Relaxed structures from a DFT study of a free-standing (0001) film of 3 cation layers cut from wurtzite (P63mc) GaN; 2×2 cell, with 1 × (N³⁻ added on the positive face and N³⁻ taken off on the negative face) per 35 Å² cell

They can include metastable forms, forms that only their symmetry keeps from distorting, and reference structures, such as a clean host or a free molecule. Many lattices were held, and may come from another functional. Learned potentials proposed many of the starting structures, and made any amorphous part.

A film (12 Ga and 12 N atoms), relaxed in r2SCAN+rVV10:
24
Lattice="6.3693 0 0 3.1847 5.516 0 0 0 21.1" pbc="T T F"
N 8.044 4.576 6.999
N 3.27 1.869 7.121
N 4.816 4.548 7.121
Ga 1.84 0.803 7.59
Ga 3.214 3.687 7.598
Ga 4.646 0.767 7.669
Ga 6.458 3.908 7.669
N 1.582 0.952 9.537
N 4.809 0.897 9.633
N 6.428 3.701 9.633
N 3.158 3.72 9.654
Ga 3.212 1.884 10.136
Ga 4.775 4.592 10.136
Ga 6.373 1.864 10.175
Ga 8.002 4.6 10.444
N 3.204 1.833 12.09
N 6.42 1.837 12.115
N 4.815 4.624 12.09
Ga 1.629 0.925 12.376
N 7.989 4.608 12.593
Ga 4.804 1.118 12.987
Ga 3.374 3.595 12.97
Ga 6.234 3.595 12.987
N 4.792 2.776 14.101

A film (12 Ga and 12 N atoms), relaxed in r2SCAN+rVV10:
24
Lattice="6.3693 0 0 3.1847 5.516 0 0 0 21.1" pbc="T T F"
N 7.928 2.796 7.006
N 6.373 5.489 7.007
N 4.798 2.783 7.169
Ga 1.788 1.047 7.553
Ga 6.387 3.701 7.59
Ga 4.567 1.014 7.654
Ga 3.15 3.468 7.654
N 1.546 0.908 9.51
N 4.779 0.869 9.619
N 3.13 3.726 9.619
N 6.401 3.71 9.65
Ga 6.34 1.87 10.145
Ga 4.776 4.579 10.145
Ga 3.175 1.847 10.158
Ga 7.933 4.594 10.429
N 3.146 1.832 12.081
N 6.361 1.827 12.1
N 4.749 4.619 12.1
Ga 1.565 0.919 12.373
N 7.936 4.597 12.598
Ga 4.757 1.101 12.983
Ga 3.319 3.593 12.983
Ga 6.177 3.582 12.977
N 4.738 2.751 14.094

A film (12 Ga and 12 N atoms), relaxed in r2SCAN+rVV10:
24
Lattice="6.3693 0 0 3.1847 5.516 0 0 0 21" pbc="T T F"
N 6.379 1.861 6.993
N 4.807 4.583 6.992
N 7.95 4.583 6.993
Ga 1.429 0.818 7.545
Ga 4.96 0.817 7.545
Ga 6.378 3.676 7.476
Ga 3.194 3.875 7.545
N 1.658 0.95 9.508
N 4.73 0.95 9.508
N 3.194 3.611 9.508
N 6.379 3.676 9.501
Ga 6.378 1.837 10.04
Ga 4.786 4.595 10.04
Ga 7.971 4.595 10.04
Ga 3.194 1.837 10.339
N 6.38 1.845 11.989
N 4.795 4.591 11.988
N 7.965 4.591 11.989
Ga 6.38 3.676 12.222
N 3.195 1.837 12.476
Ga 1.436 0.822 12.882
Ga 4.954 0.822 12.882
Ga 3.195 3.868 12.882
N 3.195 5.514 14.008
